Relaxed surfaces of AlTiOs2 (P4/mmm)

Miller indices refer to the conventional cell with roughly a = 3.0 Å, c = 6.1 Å. A slab's termination, or an adsorbate's site, needn't be the most stable one. Unless it was free, the lattice is the bulk crystal's, which may come from another functional.

A (110) slab (7 Al, 14 Os and 7 Ti atoms), relaxed in r2SCAN:
28
Lattice="4.3188 0 0 0 6.0379 0 0 0 27.6563" pbc="T T F"
Al 2.159 0 7.316
Ti 2.159 3.019 7.331
Os 0 1.431 7.448
Os 0 4.607 7.448
Os 2.159 1.509 9.499
Ti 0 3.019 9.491
Os 2.159 4.529 9.499
Al 0 0 9.586
Al 2.159 0 11.668
Os 0 1.498 11.669
Ti 2.159 3.019 11.675
Os 0 4.539 11.669
Al 0 0 13.828
Os 2.159 1.487 13.828
Ti 0 3.019 13.828
Os 2.159 4.551 13.828
Al 2.159 0 15.988
Os 0 1.498 15.987
Ti 2.159 3.019 15.981
Os 0 4.539 15.987
Al 0 0 18.07
Os 2.159 1.509 18.158
Ti 0 3.019 18.165
Os 2.159 4.529 18.158
Os 0 1.431 20.209
Os 0 4.607 20.209
Al 2.159 0 20.34
Ti 2.159 3.019 20.325

A (001) slab (3 Al, 6 Os and 3 Ti atoms), relaxed in r2SCAN with the first 6 atoms held:
12
Lattice="3.0538 0 0 0 3.0538 0 0 0 31.3261" pbc="T T F"
Os 1.527 1.527 11.9
Al 0 0 13.388
Os 1.527 1.527 14.875
Ti 0 0 16.407
Os 1.527 1.527 17.938
Al 0 0 19.426
Al 0 0 7.524
Os 1.527 1.527 8.796
Ti 0 0 10.414
Os 1.527 1.527 20.885
Ti 0 0 22.459
Os 1.527 1.527 23.827

A (102) slab (7 Al, 14 Os and 7 Ti atoms), relaxed in r2SCAN:
28
Lattice="3.0538 0 0 0 8.5883 0 0 0 27.6128" pbc="T T F"
Ti 0 2.165 7.393
Os 1.527 4.315 7.443
Al 0 6.437 7.363
Os 1.527 8.587 7.39
Os 1.527 2.1 9.492
Os 1.527 6.334 9.542
Ti 0 8.508 9.474
Al 0 4.213 9.555
Os 1.527 4.203 11.645
Al 0 2.073 11.659
Ti 0 6.382 11.684
Os 1.527 8.537 11.656
Os 1.527 2.03 13.783
Ti 0 4.195 13.806
Os 1.527 6.361 13.83
Al 0 8.49 13.806
Ti 0 2.009 15.929
Os 1.527 4.188 15.968
Al 0 6.318 15.954
Os 1.527 8.442 15.957
Os 1.527 2.057 18.071
Al 0 4.178 18.058
Os 1.527 6.291 18.121
Ti 0 8.472 18.139
Al 0 1.954 20.25
Os 1.527 4.076 20.17
Ti 0 6.226 20.22
Os 1.527 8.392 20.223

A (101) slab (12 Al, 24 Os and 12 Ti atoms), relaxed in r2SCAN:
48
Lattice="3.0538 0 0 0 13.5325 0 0 0 31.0506" pbc="T T F"
Al 0 13.28 7.55
Os 1.527 11.357 8.123
Os 1.527 4.897 8.272
Ti 0 2.837 8.716
Ti 0 9.316 8.675
Os 1.527 0.72 9.309
Os 1.527 7.277 9.363
Al 0 12.13 10.089
Al 0 5.338 10.269
Os 1.527 10.062 10.703
Os 1.527 3.33 10.758
Ti 0 1.282 11.429
Ti 0 8.046 11.419
Os 1.527 12.765 12.085
Os 1.527 6.02 12.186
Al 0 3.983 12.824
Al 0 10.758 12.783
Os 1.527 1.967 13.466
Os 1.527 8.755 13.466
Ti 0 6.718 14.196
Ti 0 13.456 14.165
Os 1.527 4.638 14.837
Os 1.527 11.413 14.829
Al 0 2.62 15.526
Al 0 9.409 15.525
Os 1.527 0.616 16.221
Os 1.527 7.39 16.214
Ti 0 5.311 16.854
Ti 0 12.106 16.885
Os 1.527 3.273 17.585
Os 1.527 10.062 17.584
Al 0 8.046 18.226
Al 0 1.271 18.268
Os 1.527 6.009 18.864
Os 1.527 12.796 18.966
Ti 0 3.983 19.631
Ti 0 10.747 19.622
Os 1.527 1.967 20.347
Os 1.527 8.698 20.292
Al 0 6.69 20.781
Al 0 13.431 20.962
Os 1.527 4.752 21.687
Os 1.527 11.309 21.741
Ti 0 9.192 22.334
Ti 0 2.713 22.376
Os 1.527 7.132 22.779
Os 1.527 0.672 22.927
Al 0 12.281 23.501

A (103) slab (14 Al, 28 Os and 14 Ti atoms), relaxed in r2SCAN:
56
Lattice="3.0538 0 0 0 21.9444 0 0 0 26.4634" pbc="T T F"
Al 0 0.255 7.454
Os 1.527 2.265 7.814
Os 1.527 13.156 7.973
Ti 0 4.336 8.217
Ti 0 15.174 8.258
Os 1.527 6.407 8.694
Os 1.527 17.258 8.71
Al 0 8.483 9.037
Al 0 19.36 8.985
Os 1.527 10.554 9.441
Os 1.527 21.433 9.356
Ti 0 1.709 9.852
Ti 0 12.662 9.933
Os 1.527 3.831 10.285
Os 1.527 14.778 10.356
Al 0 5.881 10.753
Al 0 16.837 10.781
Os 1.527 7.962 11.141
Os 1.527 18.921 11.118
Ti 0 10.082 11.508
Ti 0 21.043 11.5
Os 1.527 1.231 11.941
Os 1.527 12.214 12.026
Al 0 3.337 12.38
Al 0 14.303 12.453
Os 1.527 5.413 12.805
Os 1.527 16.385 12.836
Ti 0 7.534 13.232
Ti 0 18.506 13.232
Os 1.527 20.627 13.627
Os 1.527 9.654 13.659
Al 0 0.765 14.011
Al 0 11.73 14.084
Os 1.527 2.854 14.437
Os 1.527 13.837 14.523
Ti 0 4.986 14.956
Ti 0 15.969 14.964
Os 1.527 7.105 15.322
Os 1.527 18.091 15.346
Al 0 9.187 15.711
Al 0 20.175 15.683
Os 1.527 0.289 16.107
Os 1.527 11.236 16.179
Ti 0 2.405 16.531
Ti 0 13.359 16.611
Os 1.527 4.513 17.022
Os 1.527 15.578 17.108
Al 0 6.584 17.427
Al 0 17.652 17.478
Os 1.527 8.66 17.769
Os 1.527 19.754 17.753
Ti 0 10.732 18.246
Ti 0 21.837 18.205
Os 1.527 1.911 18.491
Os 1.527 12.803 18.65
Al 0 14.813 19.009

A (210) slab (16 Al, 32 Os and 16 Ti atoms), relaxed in r2SCAN:
64
Lattice="6.0379 0 0 0 13.6571 0 0 0 25.6257" pbc="T T F"
Os 1.308 12.711 7.604
Os 4.73 12.711 7.604
Al 0 1.304 8.066
Ti 3.019 1.343 8.056
Al 0 8.32 8.129
Ti 3.019 8.519 8.097
Os 1.359 10.397 8.706
Os 4.679 10.397 8.706
Os 1.395 3.36 8.804
Os 4.643 3.36 8.804
Ti 3.019 5.39 9.322
Al 0 5.524 9.347
Ti 3.019 12.325 9.454
Al 0 12.414 9.675
Os 1.532 7.537 9.961
Os 4.506 7.537 9.961
Os 1.527 0.72 10.098
Os 4.511 0.72 10.098
Ti 3.019 2.765 10.761
Al 0 9.535 10.825
Ti 3.019 9.594 10.773
Al 0 2.733 10.873
Os 1.508 4.804 11.425
Os 4.53 4.804 11.425
Os 1.513 11.609 11.484
Os 4.524 11.609 11.484
Ti 3.019 0.017 12.132
Al 0 6.827 12.101
Ti 3.019 6.818 12.107
Al 0 0.035 12.159
Os 1.516 2.066 12.836
Os 4.522 2.066 12.836
Os 1.516 8.86 12.79
Os 4.522 8.86 12.79
Al 0 4.099 13.525
Ti 3.019 4.108 13.519
Al 0 10.89 13.467
Ti 3.019 10.908 13.494
Os 1.513 12.974 14.142
Os 4.524 12.974 14.142
Os 1.508 6.121 14.201
Os 4.53 6.121 14.201
Al 0 1.39 14.801
Al 0 8.193 14.752
Ti 3.019 1.332 14.853
Ti 3.019 8.161 14.865
Os 1.527 10.206 15.528
Os 4.511 10.206 15.528
Os 1.532 3.388 15.665
Os 4.506 3.388 15.665
Al 0 12.169 15.95
Ti 3.019 12.258 16.171
Al 0 5.402 16.278
Ti 3.019 5.536 16.303
Os 1.395 7.566 16.821
Os 4.643 7.566 16.821
Os 1.359 0.529 16.92
Os 4.679 0.529 16.92
Ti 3.019 2.407 17.529
Al 0 2.606 17.497
Al 0 9.622 17.559
Ti 3.019 9.583 17.57
Os 1.308 11.872 18.021
Os 4.73 11.872 18.021

A (211) slab (16 Al, 32 Os and 16 Ti atoms), relaxed in r2SCAN:
64
Lattice="6.8286 0 0 1.3657 12.3808 0 0 0 25.3565" pbc="T T F"
Al 6.777 0.004 7.479
Os 1.992 1.421 7.918
Ti 4.103 3.114 8.033
Os 5.831 7.492 7.995
Ti 1.468 9.355 8.084
Os 3.396 11.197 8.446
Os 6.03 5.021 8.507
Al 4.201 0.307 8.697
Al 1.401 6.484 8.688
Os 6.185 2.001 8.944
Os 3.546 8.009 8.987
Ti 1.383 3.621 9.296
Ti 5.448 9.799 9.298
Os 3.462 5.244 9.602
Os 7.521 11.321 9.65
Al 1.355 0.62 10.159
Os 3.444 2.243 10.312
Al 5.504 6.806 10.276
Os 7.533 8.415 10.3
Ti 5.478 3.866 10.673
Ti 2.76 10.041 10.675
Os 0.725 5.487 11.029
Os 4.817 11.679 11.018
Al 5.492 0.909 11.318
Al 2.728 7.104 11.382
Os 0.693 2.558 11.659
Os 4.772 8.738 11.686
Ti 2.735 4.157 11.979
Ti 6.828 10.323 12.007
Os 4.772 5.773 12.408
Os 2.044 11.964 12.368
Al 2.724 1.202 12.661
Al 6.836 7.398 12.695
Os 4.788 2.828 12.949
Os 2.053 9.018 12.988
Ti 4.098 10.659 13.35
Ti 6.825 4.443 13.377
Os 2.038 6.043 13.697
Os 6.154 12.243 13.67
Al 6.832 1.497 13.974
Al 4.068 7.692 14.039
Os 2.006 3.113 14.328
Os 6.109 9.303 14.338
Ti 4.082 4.735 14.684
Ti 1.337 10.941 14.681
Os 6.116 6.358 15.044
Os 2.027 0.186 15.057
Al 4.056 1.795 15.08
Al 1.376 7.981 15.198
Os 3.405 9.66 15.707
Os 6.098 3.357 15.754
Ti 1.348 4.98 16.061
Ti 5.478 11.182 16.059
Os 6.014 0.591 16.369
Os 3.375 6.599 16.412
Al 1.331 2.117 16.668
Al 5.359 8.294 16.66
Os 3.53 3.579 16.85
Os 7.529 9.785 16.91
Ti 5.457 5.487 17.324
Ti 2.629 11.627 17.273
Os 3.729 1.109 17.362
Os 7.568 7.18 17.439
Al 2.783 8.597 17.878

A (201) slab (14 Al, 28 Os and 14 Ti atoms), relaxed in r2SCAN:
56
Lattice="6.1077 0 0 0 12.4559 0 0 0 25.0622" pbc="T T F"
Ti 0 2.649 7.547
Os 1.758 10.949 7.919
Os 4.349 10.949 7.919
Al 0 5.693 8.213
Al 3.054 5.668 8.248
Os 1.709 0.946 8.567
Os 4.398 0.946 8.567
Ti 0 9.032 8.714
Ti 3.054 8.821 8.763
Os 1.506 3.904 9.152
Os 4.602 3.904 9.152
Al 0 11.75 9.735
Os 1.518 6.974 9.763
Os 4.589 6.974 9.763
Al 3.054 11.675 9.923
Ti 0 2.143 10.4
Ti 3.054 2.204 10.401
Os 1.514 9.84 10.642
Os 4.594 9.84 10.642
Al 0 5.084 10.965
Al 3.054 5.11 10.989
Os 1.514 0.359 11.542
Os 4.594 0.359 11.542
Ti 0 7.964 11.701
Ti 3.054 7.976 11.689
Os 1.524 3.31 12.208
Os 4.583 3.31 12.208
Al 0 10.956 12.51
Al 3.054 10.961 12.552
Os 1.529 6.151 12.854
Os 4.578 6.151 12.854
Ti 0 1.486 13.373
Ti 3.054 1.497 13.361
Os 1.54 9.103 13.52
Os 4.568 9.103 13.52
Al 0 4.351 14.073
Al 3.054 4.377 14.097
Os 1.54 12.077 14.42
Os 4.568 12.077 14.42
Ti 0 7.257 14.661
Ti 3.054 7.318 14.662
Al 0 10.242 15.139
Os 1.535 2.487 15.299
Os 4.572 2.487 15.299
Al 3.054 10.167 15.327
Os 1.548 5.557 15.91
Os 4.56 5.557 15.91
Ti 3.054 0.429 16.348
Ti 0 0.64 16.299
Os 1.344 8.515 16.495
Os 4.763 8.515 16.495
Al 0 3.793 16.814
Al 3.054 3.768 16.849
Os 1.295 10.968 17.143
Os 4.812 10.968 17.143
Ti 3.054 6.812 17.515

A (212) slab (9 Al, 18 Os and 9 Ti atoms), relaxed in r2SCAN:
36
Lattice="6.7662 0 0 -1.3783 6.688 0 0 0 24.6725" pbc="T T F"
Al 5.532 0.96 7.359
Ti 1.514 4.394 7.419
Os -0.656 5.964 7.526
Os 3.554 2.646 7.623
Os 3.329 0.066 8.52
Os 5.919 3.379 8.496
Ti 1.234 1.654 8.585
Al 3.951 5.078 8.639
Os 1.957 3.904 9.813
Os 6.007 0.571 9.861
Ti -0.068 5.574 9.851
Al 3.985 2.22 9.994
Os 1.95 1.114 11.079
Ti -0.084 2.788 11.072
Os 4.642 4.467 11.105
Al 2.611 6.131 11.083
Al 2.631 3.331 12.336
Os 0.612 5.006 12.318
Ti 5.325 6.675 12.336
Os 4.65 1.656 12.355
Al 2.651 0.531 13.589
Os 0.62 2.195 13.567
Ti 5.347 3.874 13.601
Os 3.313 5.549 13.594
Al 1.277 4.442 14.679
Ti 5.331 1.088 14.822
Os -0.744 6.091 14.811
Os 3.306 2.758 14.859
Al 1.311 1.584 16.033
Ti 4.029 5.008 16.088
Os -0.656 3.284 16.176
Os 1.934 6.596 16.152
Os 1.709 4.016 17.049
Os 5.919 0.698 17.147
Ti 3.749 2.268 17.254
Al -0.269 5.702 17.314
